Relaxed structures from a DFT study of the 180° domain wall on (10-10) in wurtzite Al0.083In0.917N

They can include metastable forms and reference structures, such as a clean host or a free molecule. Learned potentials proposed many of the starting structures, and made any amorphous part.

The alloy with the wall at one place (Al9In99N108), relaxed in r2SCAN+rVV10:
216
Lattice="11.2951 0 0.0069 0 10.4937 0.0004 0.0159 1.7518 27.3687" pbc="T T T"
N 8.706 6.053 0.815
In 10.976 2.502 1.049
In 10.929 6.051 0.985
N 3.143 2.53 1.085
In 5.339 2.489 1.091
N 8.766 2.52 1.067
N 3.119 6.031 1.08
In 5.315 6.072 1.081
Al 5.256 9.512 1.103
N 8.824 9.502 1.087
In 10.995 9.523 1.081
N 3.331 9.512 1.175
N 5.889 0.596 1.971
In 8.055 0.744 2.012
N 0.283 4.3 2.021
N 5.992 4.287 2.042
In 8.14 4.34 1.992
In 8.069 7.744 1.992
N 5.908 7.945 1.968
N 0.383 0.776 2.062
In 2.527 0.77 2.101
In 2.45 4.282 2.07
N 0.342 7.751 2.055
In 2.498 7.774 2.108
In 5.289 0.75 4.061
N 8.766 0.781 4.051
In 10.927 0.783 4.084
N 3.186 4.287 4.093
In 5.34 4.308 4.083
In 10.871 4.312 4.069
N 8.701 4.464 4.107
N 8.688 7.587 4.095
In 10.864 7.734 4.078
In 5.344 7.77 4.059
N 3.136 0.794 4.177
N 3.19 7.743 4.153
Al 8.097 6.027 5.046
N 5.959 2.516 5.079
N 0.308 2.559 5.063
In 8.118 2.582 5.051
N 0.34 6.023 5.077
N 6.172 6.041 5.076
N 0.291 9.495 5.068
In 2.453 9.496 5.145
N 5.977 9.517 5.104
In 8.123 9.471 5.052
In 2.467 2.581 5.166
In 2.469 5.995 5.159
N 8.746 6.022 6.859
N 8.834 2.549 7.074
In 5.232 2.557 7.111
In 10.988 2.569 7.128
In 5.285 6.004 7.066
In 10.923 5.998 7.095
In 5.275 9.514 7.125
N 8.785 9.513 7.088
In 10.938 9.511 7.125
N 3.113 5.85 7.224
N 3.115 9.489 7.204
N 3.061 2.725 7.271
In 8.119 4.313 8.047
N 0.32 0.782 8.116
N 5.942 0.8 8.109
In 8.102 0.796 8.07
N 0.527 4.303 8.106
N 5.985 4.283 8.118
N 0.312 7.747 8.123
N 5.941 7.745 8.133
In 8.105 7.727 8.053
In 2.467 0.827 8.161
Al 2.447 4.321 8.166
In 2.465 7.673 8.205
N 2.989 4.448 10.038
N 8.76 0.789 10.112
In 5.183 4.311 10.103
N 8.868 4.305 10.066
In 11.033 4.297 10.128
N 8.815 7.736 10.089
N 3.141 0.798 10.199
In 5.296 0.787 10.155
In 10.917 0.779 10.151
In 5.238 7.73 10.165
In 10.974 7.743 10.18
N 3.069 7.578 10.3
In 2.466 2.617 11.145
N 5.925 2.579 11.149
In 8.097 2.574 11.098
N 0.537 6.02 11.137
Al 2.44 5.965 11.131
In 8.102 6.003 11.13
N 5.951 9.499 11.14
In 8.107 9.497 11.099
N 0.323 2.515 11.163
N 5.963 5.993 11.17
N 0.306 9.533 11.181
In 2.455 9.485 11.151
N 3.008 5.808 13.011
N 8.834 2.54 13.119
N 8.876 6.01 13.14
In 11.026 6.001 13.144
N 8.794 9.519 13.134
In 10.979 2.508 13.22
In 5.232 2.57 13.197
N 3.063 2.694 13.239
In 5.198 5.976 13.178
N 3.138 9.534 13.187
In 5.291 9.514 13.188
In 10.944 9.557 13.243
N 0.507 4.264 14.082
Al 2.42 4.283 14.066
In 8.175 4.273 14.15
In 2.501 7.682 14.058
N 0.318 7.769 14.146
In 8.167 7.754 14.139
N 5.935 11.294 14.141
In 8.144 11.288 14.115
N 6.001 4.286 14.173
N 5.949 7.73 14.151
In 2.46 11.32 14.157
N 0.248 11.28 14.365
N 2.634 4.286 15.987
In 0.414 4.222 16.224
N 2.561 7.775 16.207
N 8.142 11.287 16.25
N 8.216 4.234 16.306
In 6.005 4.264 16.305
In 0.363 7.839 16.282
In 5.991 7.788 16.297
N 8.203 7.815 16.298
Al 0.437 11.279 16.272
N 2.359 11.284 16.304
In 5.977 11.286 16.283
N 11.101 2.358 17.163
In 3.163 2.558 17.179
In 3.205 5.995 17.158
In 8.88 6.023 17.239
N 11.036 6.006 17.216
In 3.169 9.542 17.225
N 11.078 9.727 17.177
N 5.314 2.527 17.31
In 8.931 2.468 17.271
N 5.351 6.024 17.285
N 5.323 9.539 17.297
In 8.911 9.596 17.255
N 2.492 2.543 19.226
N 2.567 6.011 19.22
In 0.342 2.454 19.278
In 6.118 2.486 19.307
In 0.413 6.019 19.255
In 6.049 6.029 19.308
N 8.201 6.027 19.283
N 2.485 9.535 19.258
In 0.337 9.615 19.282
In 6.117 9.574 19.301
N 8.307 2.34 19.378
N 8.305 9.723 19.361
N 11.003 4.259 20.242
In 3.228 7.789 20.237
N 11.011 7.793 20.226
N 5.403 4.247 20.307
In 8.856 4.241 20.294
In 3.239 4.26 20.257
N 5.39 7.813 20.293
In 8.862 7.824 20.268
In 3.169 11.287 20.271
N 5.309 11.275 20.311
Al 8.926 11.271 20.325
N 10.865 11.282 20.479
N 8.239 11.257 22.113
In 0.395 4.231 22.269
N 2.55 4.271 22.292
N 8.2 4.276 22.347
In 0.401 7.828 22.256
N 2.557 7.788 22.282
In 6.029 7.81 22.344
N 8.185 7.802 22.298
Al 0.351 11.275 22.253
N 2.281 11.274 22.25
In 6.09 11.273 22.298
In 6.039 4.253 22.361
N 11.088 2.356 23.194
In 8.923 2.471 23.247
N 11.019 6.032 23.249
N 11.074 9.698 23.179
In 3.167 2.472 23.28
In 3.225 6.031 23.305
N 5.381 6.034 23.348
In 8.867 6.063 23.333
In 3.177 9.583 23.282
In 8.91 9.554 23.28
N 5.328 2.481 23.351
N 5.346 9.575 23.377
In 0.395 2.49 25.275
N 2.551 2.495 25.345
N 8.18 2.495 25.281
In 0.335 6.039 25.304
N 2.478 6.031 25.322
In 0.357 9.552 25.259
N 2.506 9.555 25.332
In 6.019 2.482 25.396
In 6.097 6.067 25.383
N 8.262 6.21 25.421
N 8.259 9.363 25.367
In 6.085 9.532 25.416
N 10.824 7.807 26.197
N 10.994 4.25 26.265
In 3.184 4.285 26.307
N 5.395 4.29 26.318
In 8.8 4.302 26.279
In 3.159 7.783 26.304
N 5.326 7.787 26.323
Al 8.901 7.796 26.267
In 8.818 11.22 26.316
N 11.008 11.271 26.314
In 3.234 11.258 26.389
N 5.461 11.254 26.559

The alloy with the wall at one place (Al9In99N108), relaxed in r2SCAN+rVV10:
216
Lattice="11.2951 0 -0.0096 0 10.4937 0.0005 -0.0238 1.752 27.3727" pbc="T T T"
N 3.011 9.517 0.769
N 3.079 2.542 0.991
N 3.154 6.033 1.007
In 5.24 9.503 1.004
In 5.29 2.548 1.06
N 8.79 2.542 1.103
In 10.985 2.573 1.097
In 5.32 6.023 1.052
N 8.973 6.035 1.131
Al 10.891 6.032 1.089
N 8.773 9.495 1.111
In 10.967 9.467 1.105
In 2.465 0.745 1.942
In 2.405 7.776 1.924
N 5.924 0.755 2.021
In 8.08 0.772 2.045
In 2.4 4.317 1.974
N 0.226 4.472 2.002
N 0.234 7.582 2.011
N 5.981 7.788 2.031
N 0.321 0.771 2.061
N 6.01 4.284 2.051
In 8.155 4.319 2.094
In 8.13 7.734 2.111
N 3.121 0.763 3.998
N 3.146 4.311 4.007
N 3.137 7.765 3.973
In 5.271 0.768 4.072
N 8.742 0.777 4.096
In 10.898 0.779 4.068
In 5.313 4.329 4.083
In 10.872 4.362 4.082
In 5.308 7.734 4.075
In 10.871 7.692 4.086
N 8.709 4.453 4.191
N 8.705 7.606 4.207
In 2.456 2.54 5.006
N 0.296 2.567 5.025
In 2.402 6.039 5.042
N 0.283 9.486 5.039
In 2.444 9.505 5.026
N 5.931 2.539 5.076
In 8.086 2.578 5.086
N 6.203 6.034 5.093
Al 8.134 6.023 5.12
N 5.938 9.505 5.092
In 8.091 9.483 5.113
N 0.259 6.025 5.282
N 8.909 6.012 6.918
N 3.176 6.028 7.035
Al 10.857 6.022 7.047
N 8.786 2.534 7.103
N 3.084 2.555 7.067
In 5.251 2.558 7.114
In 10.93 2.579 7.062
In 5.315 6.028 7.066
N 3.088 9.499 7.078
In 5.255 9.494 7.128
In 10.92 9.478 7.079
N 8.773 9.538 7.153
N 0.179 4.468 8.007
N 0.191 7.582 7.988
N 0.272 0.784 8.092
In 2.429 0.783 8.082
N 5.937 0.781 8.086
In 8.086 0.815 8.146
In 2.369 4.328 8.056
N 5.996 4.305 8.12
In 8.148 4.311 8.093
In 2.373 7.725 8.056
N 5.985 7.746 8.144
In 8.137 7.711 8.064
N 3.168 0.783 10.101
In 5.312 0.792 10.135
In 10.861 0.815 10.131
N 3.162 4.29 10.062
In 10.85 4.281 10.092
N 8.75 7.727 10.144
In 10.908 7.731 10.076
N 3.117 7.758 10.076
N 8.698 0.963 10.234
N 8.681 4.128 10.218
In 5.314 4.305 10.157
In 5.28 7.729 10.18
N 6.121 2.541 11.035
In 2.502 2.544 11.076
Al 8.045 2.541 11.095
N 0.334 2.557 11.064
N 0.276 6.002 11.113
In 2.483 6.012 11.115
N 0.27 9.515 11.062
In 2.483 9.521 11.081
N 5.941 9.514 11.108
In 8.135 9.559 11.101
In 8.071 5.967 11.18
N 5.855 6.016 11.343
N 8.194 2.541 13.006
In 0.304 2.552 13.207
N 2.516 2.553 13.223
In 5.981 2.575 13.176
In 0.285 9.51 13.222
N 2.497 9.505 13.231
In 5.93 9.473 13.243
In 0.279 6.018 13.253
N 2.45 6.016 13.255
Al 6.011 6.019 13.252
N 7.934 6.003 13.335
N 8.126 9.538 13.256
N 5.389 4.432 14.119
N 5.359 7.588 14.123
In 8.749 4.228 14.206
In 3.215 4.296 14.228
N 10.891 4.27 14.224
In 3.194 7.746 14.221
In 8.756 7.76 14.222
N 10.903 7.772 14.23
In 3.149 11.279 14.219
N 5.316 11.297 14.194
In 8.787 11.336 14.177
N 10.937 11.285 14.189
In 6.029 4.27 16.202
In 5.969 7.746 16.208
N 2.419 11.283 16.243
In 6.044 11.307 16.224
N 8.196 4.088 16.312
In 0.286 4.239 16.264
N 2.449 4.248 16.263
In 0.342 7.779 16.261
N 2.505 7.79 16.287
N 8.122 7.777 16.272
In 0.265 11.306 16.251
N 8.215 11.46 16.291
N 5.27 2.542 17.198
Al 8.81 2.526 17.24
N 5.304 5.997 17.237
In 8.798 5.971 17.236
N 5.304 9.537 17.189
In 8.794 9.578 17.241
In 3.14 2.501 17.302
N 10.736 2.527 17.276
In 3.148 5.999 17.293
N 10.952 6.02 17.259
N 10.954 9.531 17.274
In 3.145 9.576 17.31
N 8.161 2.517 19.05
In 5.983 2.507 19.216
In 0.326 2.497 19.271
In 0.332 6.016 19.304
In 5.974 6.012 19.271
N 8.13 6.013 19.271
N 8.07 9.546 19.259
In 0.384 9.56 19.307
In 5.916 9.557 19.258
N 2.499 2.353 19.369
N 2.492 5.991 19.353
N 2.556 9.718 19.419
In 8.805 4.227 20.236
N 5.086 11.303 20.231
In 8.788 11.304 20.236
N 5.296 4.244 20.262
N 10.97 4.252 20.318
In 3.147 7.82 20.312
N 5.293 7.777 20.262
In 8.804 7.793 20.252
N 10.965 7.795 20.286
Al 3.166 11.318 20.312
N 10.922 11.272 20.321
In 3.144 4.174 20.355
In 5.878 11.304 22.246
N 2.621 11.446 22.186
In 5.938 4.232 22.304
N 8.099 4.241 22.274
In 0.323 7.781 22.341
In 5.987 7.777 22.289
N 8.145 7.785 22.295
In 0.428 11.295 22.314
N 8.044 11.294 22.256
N 2.54 4.077 22.448
In 0.371 4.245 22.366
N 2.477 7.793 22.351
Al 3.173 2.467 23.281
N 5.076 2.519 23.282
In 8.808 2.505 23.311
N 10.945 2.498 23.347
In 3.158 5.98 23.297
N 5.308 6.017 23.294
In 8.805 6.005 23.286
N 5.29 9.53 23.276
In 3.145 9.619 23.292
In 8.817 9.561 23.288
N 10.958 6.018 23.351
N 10.987 9.553 23.364
N 2.611 2.315 25.164
In 5.874 2.503 25.286
N 8.026 2.514 25.318
N 2.447 6.023 25.314
In 5.99 6.024 25.332
N 8.148 6.036 25.339
In 5.955 9.538 25.31
N 8.107 9.52 25.326
In 0.424 2.478 25.361
In 0.304 6.05 25.425
In 0.366 9.533 25.436
N 2.527 9.706 25.372
In 3.102 4.195 26.208
In 3.113 7.823 26.248
Al 3.185 11.275 26.213
N 5.1 11.257 26.234
In 8.759 4.247 26.322
N 10.975 4.232 26.324
N 5.287 4.272 26.296
N 5.308 7.779 26.288
In 8.746 11.28 26.332
N 10.919 11.285 26.345
In 8.816 7.79 26.356
N 11.04 7.795 26.547

The alloy with the wall at one place (Al9In99N108), relaxed in r2SCAN+rVV10:
216
Lattice="11.2951 0 0 0 10.4937 0 -0.047 1.7532 27.3726" pbc="T T T"
N 3.035 9.519 0.769
N 3.104 2.543 0.991
N 3.18 6.035 1.008
In 5.264 9.505 1.003
In 5.315 2.55 1.058
N 8.816 2.544 1.098
In 11.011 2.574 1.1
In 5.345 6.025 1.052
N 8.997 6.037 1.127
Al 10.915 6.034 1.09
N 8.798 9.498 1.107
In 10.992 9.469 1.107
In 2.49 0.747 1.942
In 2.431 7.778 1.923
N 5.951 0.757 2.019
In 8.108 0.775 2.041
In 2.426 4.318 1.972
N 0.252 4.474 1.992
N 0.261 7.583 2.001
N 6.005 7.79 2.032
N 0.347 0.772 2.055
N 6.036 4.285 2.051
In 8.181 4.32 2.09
In 8.154 7.736 2.104
N 3.153 0.764 3.997
N 3.177 4.312 4.006
N 3.168 7.766 3.974
In 5.304 0.772 4.073
N 8.775 0.781 4.091
In 10.932 0.78 4.074
In 5.344 4.328 4.086
In 10.904 4.364 4.083
In 5.34 7.737 4.081
In 10.901 7.693 4.086
N 8.74 4.454 4.186
N 8.735 7.607 4.199
In 2.495 2.541 5.004
N 0.338 2.571 5.008
In 2.432 6.04 5.035
N 0.318 9.484 5.029
In 2.477 9.507 5.02
N 5.959 2.54 5.088
In 8.111 2.58 5.077
N 6.234 6.032 5.091
Al 8.161 6.025 5.109
N 5.968 9.511 5.095
In 8.12 9.485 5.1
N 0.291 6.029 5.271
N 8.945 6.019 6.904
N 3.23 6.022 7.027
Al 10.887 6.028 7.048
N 8.827 2.538 7.088
N 3.145 2.557 7.069
In 5.309 2.556 7.144
In 10.964 2.586 7.053
In 5.367 6.019 7.078
N 3.14 9.505 7.074
In 5.303 9.512 7.142
N 8.816 9.531 7.135
In 10.958 9.465 7.083
N 0.291 0.786 8.029
In 2.422 4.329 8.026
N 0.196 4.468 7.969
N 0.219 7.577 7.971
In 2.449 7.725 8.029
In 2.484 0.785 8.058
N 5.987 0.784 8.105
In 8.193 0.811 8.131
N 6.046 4.305 8.124
In 8.248 4.316 8.088
In 8.205 7.713 8.05
N 6.004 7.753 8.111
In 0.172 4.293 10.142
In 0.233 7.724 10.144
In 0.215 0.807 10.18
N 2.414 0.787 10.2
In 5.982 0.807 10.243
N 2.384 4.299 10.172
N 2.448 7.743 10.173
N 8.165 7.751 10.211
N 8.198 0.955 10.302
N 8.23 4.12 10.272
In 6.022 4.286 10.266
In 5.969 7.736 10.254
N 5.232 2.549 11.181
Al 8.808 2.537 11.166
N 10.721 2.546 11.152
In 3.104 2.551 11.15
In 3.173 6.008 11.194
N 10.87 6.021 11.222
In 3.119 9.515 11.15
N 5.277 9.524 11.179
N 10.925 9.503 11.155
In 8.777 9.567 11.184
In 8.729 5.972 11.259
N 5.358 6.007 11.401
N 8.175 2.541 12.983
In 0.282 2.551 13.152
N 2.443 2.553 13.199
In 6.007 2.575 13.17
In 0.332 6.02 13.22
N 2.463 6.018 13.223
Al 5.972 6.016 13.229
In 0.331 9.507 13.195
N 2.493 9.505 13.216
In 5.949 9.479 13.217
N 8.098 9.539 13.229
N 7.885 6.004 13.256
N 5.378 4.428 14.127
N 5.357 7.596 14.12
In 8.738 4.247 14.196
In 3.194 4.282 14.235
N 10.888 4.279 14.212
In 8.748 7.747 14.203
In 3.191 7.75 14.239
N 10.906 7.768 14.22
In 3.139 11.29 14.218
N 5.314 11.297 14.196
In 8.784 11.333 14.184
N 10.936 11.278 14.182
In 0.273 4.238 16.242
In 6.023 4.272 16.2
In 5.969 7.747 16.2
In 0.328 7.779 16.245
In 0.262 11.308 16.233
N 2.417 11.285 16.241
In 6.036 11.305 16.221
N 8.194 4.091 16.301
N 2.44 4.248 16.264
N 2.495 7.789 16.291
N 8.125 7.774 16.255
N 8.209 11.459 16.288
N 5.269 2.544 17.2
Al 8.81 2.528 17.233
N 5.304 6.001 17.237
In 8.8 5.972 17.233
N 5.304 9.534 17.191
In 8.795 9.575 17.233
In 3.14 2.501 17.303
N 10.735 2.527 17.276
In 3.147 5.998 17.293
N 10.953 6.018 17.262
N 10.955 9.534 17.276
In 3.145 9.577 17.308
N 8.165 2.521 19.044
In 5.988 2.508 19.214
In 0.329 2.499 19.261
In 0.337 6.017 19.295
In 5.978 6.015 19.269
N 8.134 6.015 19.267
N 8.076 9.546 19.252
In 0.389 9.562 19.298
In 5.921 9.557 19.255
N 2.503 2.354 19.369
N 2.497 5.992 19.353
N 2.561 9.72 19.418
In 8.812 4.229 20.232
In 8.812 7.795 20.248
N 5.093 11.304 20.23
In 8.795 11.305 20.228
N 5.304 4.246 20.261
N 10.977 4.252 20.321
In 3.154 7.822 20.31
N 5.3 7.779 20.262
N 10.974 7.797 20.289
Al 3.173 11.319 20.311
N 10.929 11.274 20.324
In 3.151 4.175 20.354
In 5.89 11.305 22.243
N 2.633 11.448 22.185
In 5.95 4.234 22.302
N 8.111 4.243 22.271
In 0.335 7.782 22.334
N 2.489 7.795 22.35
In 6 7.779 22.288
N 8.157 7.787 22.292
In 0.44 11.297 22.306
N 8.056 11.296 22.251
N 2.552 4.078 22.447
In 0.383 4.246 22.359
Al 3.187 2.469 23.28
N 5.09 2.521 23.28
In 8.822 2.506 23.305
In 3.172 5.982 23.295
N 5.322 6.019 23.293
In 8.819 6.007 23.282
N 5.304 9.532 23.275
In 3.159 9.621 23.291
In 8.832 9.564 23.284
N 10.959 2.499 23.352
N 10.973 6.019 23.355
N 11.002 9.555 23.367
N 2.629 2.317 25.164
In 5.891 2.505 25.283
N 8.044 2.515 25.315
N 2.466 6.025 25.314
In 6.007 6.026 25.33
N 8.165 6.038 25.336
In 5.972 9.539 25.308
N 8.124 9.521 25.323
In 0.441 2.479 25.355
In 0.322 6.052 25.418
In 0.384 9.535 25.43
N 2.546 9.708 25.372
In 3.12 4.196 26.208
In 3.133 7.824 26.248
Al 3.204 11.277 26.214
N 5.12 11.259 26.233
In 8.779 4.249 26.317
N 10.994 4.234 26.328
N 5.305 4.274 26.293
N 5.328 7.781 26.288
In 8.765 11.282 26.328
N 10.937 11.286 26.349
In 8.835 7.792 26.352
N 11.059 7.797 26.548

The alloy with the wall at one place (Al9In99N108), relaxed in r2SCAN+rVV10:
216
Lattice="11.2951 0 0 0 10.4937 0 -0.047 1.7532 27.3726" pbc="T T T"
N 3.014 9.518 0.783
N 3.083 2.543 1.005
N 3.159 6.035 1.021
In 5.243 9.504 1.012
In 5.293 2.55 1.07
N 8.795 2.544 1.106
In 10.99 2.575 1.107
In 5.324 6.025 1.061
N 8.976 6.037 1.135
Al 10.895 6.034 1.1
N 8.777 9.496 1.114
In 10.971 9.469 1.115
In 2.411 7.778 1.939
In 2.471 0.746 1.957
N 5.931 0.756 2.027
In 8.087 0.774 2.048
In 2.407 4.318 1.988
N 0.232 4.474 2.003
N 0.24 7.583 2.012
N 5.987 7.79 2.041
N 0.326 0.772 2.062
N 6.016 4.286 2.059
In 8.162 4.32 2.099
In 8.136 7.736 2.116
N 3.133 0.763 4.011
N 3.158 4.312 4.021
N 3.149 7.765 3.988
In 5.283 0.769 4.08
N 8.756 0.777 4.097
In 10.912 0.779 4.08
In 5.326 4.33 4.093
In 10.886 4.363 4.093
In 5.32 7.735 4.087
In 10.884 7.692 4.097
N 8.722 4.454 4.194
N 8.718 7.606 4.211
In 2.472 2.541 5.022
N 0.313 2.568 5.025
N 0.3 9.486 5.039
In 2.461 9.505 5.044
N 5.948 2.539 5.085
In 8.103 2.577 5.089
In 2.421 6.039 5.062
N 6.218 6.033 5.106
Al 8.151 6.023 5.125
N 5.953 9.508 5.104
In 8.107 9.484 5.116
N 0.277 6.026 5.281
N 8.933 6.011 6.918
N 8.811 2.532 7.103
N 3.105 2.556 7.082
In 5.271 2.558 7.123
In 10.956 2.581 7.071
N 3.201 6.028 7.054
In 5.339 6.026 7.082
Al 10.881 6.023 7.054
N 3.11 9.498 7.096
In 5.276 9.5 7.142
In 10.944 9.476 7.087
N 8.796 9.54 7.152
N 0.214 4.471 8.004
N 0.22 7.581 7.988
N 0.308 0.783 8.082
In 2.469 0.784 8.111
N 5.956 0.788 8.111
In 2.407 4.328 8.089
N 6.02 4.3 8.139
In 8.175 4.309 8.095
In 2.405 7.724 8.087
In 8.167 7.713 8.068
In 8.11 0.815 8.15
N 6.011 7.75 8.152
N 3.191 0.787 10.135
In 10.889 0.807 10.114
N 3.189 4.279 10.099
In 10.894 4.301 10.088
N 8.781 7.726 10.138
In 10.945 7.72 10.081
N 3.135 7.762 10.112
In 5.349 0.81 10.165
N 8.723 0.955 10.232
N 8.718 4.134 10.207
In 5.352 4.282 10.178
In 5.301 7.738 10.18
In 2.486 2.542 11.131
N 6.195 2.541 11.138
Al 8.106 2.544 11.112
N 0.354 2.556 11.07
N 0.37 6.005 11.141
N 0.302 9.513 11.076
In 2.467 9.526 11.128
N 5.989 9.516 11.142
In 8.135 9.552 11.118
In 2.529 6.008 11.187
In 8.066 5.97 11.182
N 5.898 6.018 11.363
N 8.735 2.553 12.925
In 5.375 2.576 13.143
In 10.905 2.557 13.081
In 10.964 9.494 13.145
N 3.219 2.532 13.156
N 3.373 6.008 13.195
Al 5.29 6.016 13.185
N 8.85 6.01 13.178
In 10.978 6.027 13.172
N 3.163 9.531 13.168
In 5.316 9.494 13.175
N 8.81 9.512 13.167
In 8.137 4.246 14.116
N 0.352 4.253 14.13
N 5.929 4.452 14.067
N 5.872 7.604 14.057
In 8.086 7.748 14.113
N 0.402 7.768 14.144
N 0.266 11.301 14.105
N 6.011 11.277 14.129
In 8.204 11.327 14.115
In 2.558 4.28 14.186
In 2.599 7.75 14.195
In 2.479 11.29 14.156
In 5.945 4.272 16.227
In 5.869 7.755 16.226
N 8.171 4.087 16.294
In 0.221 4.241 16.271
N 2.416 4.253 16.338
In 0.297 7.781 16.284
N 8.074 7.778 16.255
In 0.176 11.312 16.255
N 2.371 11.287 16.294
In 6.001 11.305 16.264
N 8.224 11.455 16.302
N 2.497 7.789 16.358
N 5.235 2.538 17.217
Al 8.783 2.533 17.227
In 8.746 5.975 17.205
N 5.269 9.546 17.217
In 8.751 9.564 17.225
In 3.108 2.496 17.318
N 10.7 2.537 17.291
In 3.124 5.997 17.326
N 5.272 6.001 17.261
N 10.897 6.023 17.261
N 10.906 9.53 17.283
In 3.116 9.589 17.329
N 8.135 2.524 19.044
In 5.962 2.51 19.234
In 0.31 2.501 19.274
In 0.302 6.017 19.299
In 5.96 6.018 19.29
N 8.111 6.017 19.259
N 8.047 9.545 19.256
In 0.361 9.565 19.306
In 5.896 9.558 19.28
N 2.478 2.356 19.39
N 2.459 5.994 19.382
N 2.53 9.724 19.441
In 8.784 4.232 20.231
In 8.784 7.794 20.249
N 5.065 11.306 20.245
In 8.766 11.307 20.227
N 5.275 4.249 20.272
N 10.948 4.254 20.327
In 3.122 7.824 20.326
N 5.268 7.779 20.275
N 10.945 7.799 20.293
Al 3.144 11.321 20.33
N 10.9 11.277 20.328
In 3.121 4.178 20.37
N 2.605 11.449 22.203
In 5.924 4.235 22.314
N 8.085 4.245 22.274
In 0.308 7.783 22.34
In 5.973 7.779 22.3
N 8.131 7.787 22.295
In 0.412 11.298 22.313
In 5.865 11.307 22.258
N 8.031 11.297 22.254
In 0.356 4.248 22.367
N 2.462 7.797 22.367
N 2.524 4.079 22.464
Al 3.16 2.47 23.296
N 5.064 2.523 23.293
In 8.795 2.508 23.31
In 3.145 5.983 23.309
N 5.296 6.019 23.304
In 8.793 6.008 23.288
N 5.278 9.533 23.286
In 3.133 9.622 23.305
In 8.805 9.564 23.289
N 10.932 2.501 23.358
N 10.946 6.021 23.362
N 10.975 9.556 23.373
N 2.604 2.318 25.178
In 5.867 2.506 25.295
N 8.02 2.516 25.321
N 2.441 6.025 25.328
In 5.983 6.026 25.341
N 8.141 6.039 25.344
In 5.949 9.539 25.319
N 8.101 9.521 25.33
In 0.417 2.48 25.362
In 0.298 6.053 25.425
In 0.359 9.535 25.437
N 2.521 9.709 25.386
In 3.095 4.197 26.222
Al 3.18 11.277 26.227
N 5.096 11.26 26.243
In 8.756 4.249 26.325
N 10.97 4.234 26.335
N 5.281 4.274 26.305
In 3.108 7.825 26.262
N 5.303 7.781 26.297
In 8.742 11.282 26.335
In 8.812 7.793 26.361
N 10.914 11.287 26.356
N 11.036 7.797 26.557
